Relaxed structures: P-6m2 ZrTe(11-20) on P21/c As2S3(010)

6 cells of ZrTe(11-20) on 3 of As2S3(010), with [0001] along [101]; the film is strained by −1.2% and −2.7% in the plane and +1.9% along its normal. The learned potential PET-MAD placed the film on the substrate, for up to three pairs of terminations. DFT then relaxed up to 6 Å on each side of the interface, with the rest of the substrate held and the rest of the film rigid, and the same atoms of each slab alone.

The interface (48 As, 72 S, 42 Te and 42 Zr atoms), relaxed in r2SCAN+rVV10:
204
Lattice="-0.0884 11.4716 0 -12.7733 0 0 0 0 46.08" pbc="T T F"
S -12.666 9.723 7.071
S -8.408 9.723 7.071
S -4.15 9.723 7.071
S -12.615 4.653 7.167
S -8.357 4.653 7.167
S -4.099 4.653 7.167
As -11.175 11.314 7.748
As -6.918 11.314 7.748
As -2.66 11.314 7.748
As -11.111 3.079 7.848
As -6.853 3.079 7.848
As -2.595 3.079 7.848
S -10.304 7.175 8.071
S -6.046 7.175 8.071
S -1.788 7.175 8.071
S -12.395 1.438 8.793
S -8.138 1.438 8.793
S -3.88 1.438 8.793
As -9.024 8.818 9.05
As -4.766 8.818 9.05
As -0.508 8.818 9.05
As -9.003 5.612 9.108
As -4.746 5.612 9.108
As -0.488 5.612 9.108
S -10.543 10.385 9.696
S -6.286 10.385 9.696
S -2.028 10.385 9.696
S -10.49 4.006 9.822
S -6.232 4.006 9.822
S -1.974 4.006 9.822
S -10.749 7.484 11.879
S -6.491 7.484 11.879
S -2.233 7.484 11.879
S -10.694 1.14 12.059
S -6.436 1.14 12.059
S -2.178 1.14 12.059
As -12.223 5.888 12.609
As -7.965 5.888 12.609
As -3.707 5.888 12.609
As -12.203 2.692 12.733
As -7.945 2.692 12.733
As -3.688 2.692 12.733
S -8.847 10.07 12.876
S -4.589 10.07 12.876
S -0.331 10.07 12.876
S -10.932 4.334 13.712
S -6.674 4.334 13.712
S -2.416 4.334 13.712
As -10.119 8.428 13.855
As -5.861 8.428 13.855
As -1.603 8.428 13.855
As -10.05 0.152 13.979
As -5.792 0.152 13.979
As -1.534 0.152 13.979
S -8.609 6.875 14.529
S -4.351 6.875 14.529
S -0.093 6.875 14.529
S -8.576 1.748 14.709
S -4.318 1.748 14.709
S -0.06 1.748 14.709
S -12.802 9.724 16.684
S -8.544 9.724 16.684
S -4.286 9.724 16.684
S -12.768 4.596 16.864
S -8.511 4.596 16.864
S -4.253 4.596 16.864
As -11.328 11.32 17.414
As -7.07 11.32 17.414
As -2.812 11.32 17.414
As -11.259 3.043 17.538
As -7.001 3.043 17.538
As -2.743 3.043 17.538
S -10.446 7.137 17.681
S -6.188 7.137 17.681
S -1.93 7.137 17.681
S -12.53 1.402 18.517
S -8.273 1.402 18.517
S -4.015 1.402 18.517
As -9.174 8.779 18.66
As -4.916 8.779 18.66
As -0.658 8.779 18.66
As -9.154 5.584 18.784
As -4.897 5.584 18.784
As -0.639 5.584 18.784
S -10.684 10.332 19.334
S -6.426 10.332 19.334
S -2.168 10.332 19.334
S -10.628 3.988 19.514
S -6.371 3.988 19.514
S -2.113 3.988 19.514
S -10.958 6.939 21.35
S -10.188 1.476 21.464
As -7.134 5.872 21.891
S -5.234 6.95 21.991
S -9.156 9.84 22.138
S -1.982 6.308 22.288
S -4.181 10.575 22.306
S -0.933 9.646 22.445
S -1.411 1.613 22.516
S -5.079 2.256 22.69
As -11.325 2.781 22.941
As -11.779 5.358 22.855
As -5.917 0.157 23.025
As -6.997 3.466 23.085
As -3.865 5.477 23.15
As -10.301 8.168 23.127
As -10.087 0.171 23.324
As -2.246 11.205 23.512
S -9.863 4.402 23.593
As -1.919 8.038 23.728
S -8.341 6.901 23.762
As -7.114 8.795 24.121
S -8.436 1.446 24.254
As -2.104 2.876 24.318
S -0.177 3.745 25.319
S -6.385 3.848 25.29
S -0.186 7.538 25.304
S -12.853 11.358 25.496
S -5.972 11.406 25.479
S -5.954 7.571 25.636
Zr -7.392 1.689 26.582
Zr -0.938 1.782 26.838
Te -9.6 3.744 26.903
Zr -7.352 5.696 26.881
Te -9.57 7.567 26.906
Zr -7.252 9.415 26.873
Te -9.61 11.238 26.906
Te -3.218 3.788 27.022
Zr -0.97 5.639 26.968
Zr -0.874 9.516 27.001
Te -3.154 11.309 27.046
Te -3.101 7.555 27.073
Te -6.273 3.695 28.828
Zr -10.285 1.788 28.915
Te -12.585 3.685 28.907
Zr -10.37 5.615 28.949
Te -12.599 7.524 28.936
Te -6.307 11.387 28.878
Zr -3.978 1.805 29.005
Zr -4.067 5.646 29.038
Te -6.277 7.549 28.951
Zr -10.395 9.442 28.991
Zr -4.057 9.456 29.043
Te -12.612 11.387 28.975
Zr -7.208 1.812 30.895
Zr -0.822 1.813 30.92
Te -9.389 3.704 30.898
Te -2.996 3.719 30.913
Zr -7.235 5.606 30.886
Zr -0.832 5.616 30.898
Te -9.395 7.528 30.912
Te -3 7.537 30.931
Zr -7.269 9.467 30.916
Zr -0.858 9.455 30.913
Te -9.429 11.371 30.911
Te -3.038 11.369 30.924
Zr -10.393 1.804 32.838
Zr -4.006 1.804 32.838
Te -12.565 3.715 32.838
Te -6.179 3.715 32.838
Zr -10.422 5.627 32.838
Zr -4.035 5.627 32.838
Te -12.595 7.539 32.838
Te -6.208 7.539 32.838
Zr -10.451 9.451 32.838
Zr -4.065 9.451 32.838
Te -12.624 11.363 32.838
Te -6.238 11.363 32.838
Zr -7.232 1.804 34.751
Zr -0.845 1.804 34.751
Te -9.402 3.714 34.785
Te -3.015 3.714 34.785
Zr -7.261 5.628 34.751
Zr -0.874 5.628 34.751
Te -9.431 7.538 34.785
Te -3.045 7.538 34.785
Zr -7.29 9.452 34.751
Zr -0.904 9.452 34.751
Te -9.461 11.361 34.785
Te -3.074 11.361 34.785
Te -12.573 3.719 36.667
Te -6.186 3.719 36.667
Te -12.602 7.543 36.667
Te -6.216 7.543 36.667
Te -12.632 11.366 36.667
Te -6.245 11.366 36.667
Zr -10.35 1.803 36.78
Zr -3.963 1.803 36.78
Zr -10.379 5.627 36.78
Zr -3.993 5.627 36.78
Zr -10.409 9.451 36.78
Zr -4.022 9.451 36.78
Zr -7.642 1.803 38.176
Zr -1.256 1.803 38.176
Zr -7.672 5.627 38.176
Zr -1.285 5.627 38.176
Zr -7.701 9.451 38.176
Zr -1.314 9.451 38.176
Te -9.655 3.705 39.023
Te -3.269 3.705 39.023
Te -9.685 7.529 39.023
Te -3.298 7.529 39.023
Te -9.714 11.352 39.023
Te -3.328 11.352 39.023

The strained slab of P-6m2 ZrTe(11-20) alone (42 Te and 42 Zr atoms), relaxed in r2SCAN+rVV10:
84
Lattice="-0.0884 11.4716 0 -12.7733 0 0 0 0 25.6" pbc="T T F"
Te -9.606 3.71 6.634
Te -3.22 3.71 6.634
Te -9.636 7.534 6.634
Te -3.249 7.534 6.634
Te -9.665 11.358 6.634
Te -3.279 11.358 6.634
Zr -7.63 1.806 7.522
Zr -1.244 1.806 7.523
Zr -7.659 5.63 7.522
Zr -1.273 5.63 7.523
Zr -7.689 9.454 7.522
Zr -1.302 9.454 7.523
Zr -10.291 1.811 8.903
Zr -3.905 1.811 8.903
Te -12.487 3.724 8.944
Te -6.101 3.724 8.944
Zr -10.321 5.635 8.903
Zr -3.934 5.635 8.903
Te -12.517 7.547 8.944
Te -6.13 7.547 8.944
Zr -10.35 9.459 8.904
Zr -3.964 9.459 8.903
Te -12.546 11.371 8.944
Te -6.16 11.371 8.944
Zr -7.162 1.81 10.859
Zr -0.775 1.81 10.859
Te -9.344 3.721 10.88
Te -2.958 3.721 10.88
Zr -7.191 5.634 10.859
Zr -0.805 5.634 10.859
Te -9.374 7.545 10.88
Te -2.987 7.545 10.88
Zr -7.221 9.458 10.859
Zr -0.834 9.458 10.859
Te -9.403 11.369 10.88
Te -3.017 11.369 10.88
Zr -10.356 1.81 12.801
Zr -3.969 1.81 12.801
Te -12.528 3.721 12.801
Te -6.142 3.721 12.801
Zr -10.385 5.634 12.801
Zr -3.998 5.634 12.801
Te -12.558 7.545 12.801
Te -6.171 7.545 12.801
Zr -10.415 9.458 12.801
Zr -4.028 9.458 12.801
Te -12.587 11.369 12.801
Te -6.201 11.369 12.801
Zr -7.195 1.811 14.714
Zr -0.808 1.811 14.714
Te -9.365 3.72 14.748
Te -2.978 3.72 14.748
Zr -7.224 5.635 14.714
Zr -0.838 5.635 14.714
Te -9.394 7.544 14.748
Te -3.008 7.544 14.748
Zr -7.254 9.458 14.714
Zr -0.867 9.458 14.714
Te -9.424 11.368 14.748
Te -3.037 11.368 14.748
Te -12.536 3.725 16.63
Te -6.149 3.725 16.63
Te -12.566 7.549 16.63
Te -6.179 7.549 16.63
Te -12.595 11.373 16.63
Te -6.208 11.373 16.63
Zr -10.313 1.81 16.743
Zr -3.926 1.81 16.743
Zr -10.342 5.633 16.743
Zr -3.956 5.633 16.743
Zr -10.372 9.457 16.743
Zr -3.985 9.457 16.743
Zr -7.605 1.809 18.139
Zr -1.219 1.809 18.139
Zr -7.635 5.633 18.139
Zr -1.248 5.633 18.139
Zr -7.664 9.457 18.139
Zr -1.278 9.457 18.139
Te -9.618 3.711 18.986
Te -3.232 3.711 18.986
Te -9.648 7.535 18.986
Te -3.261 7.535 18.986
Te -9.678 11.359 18.986
Te -3.291 11.359 18.986
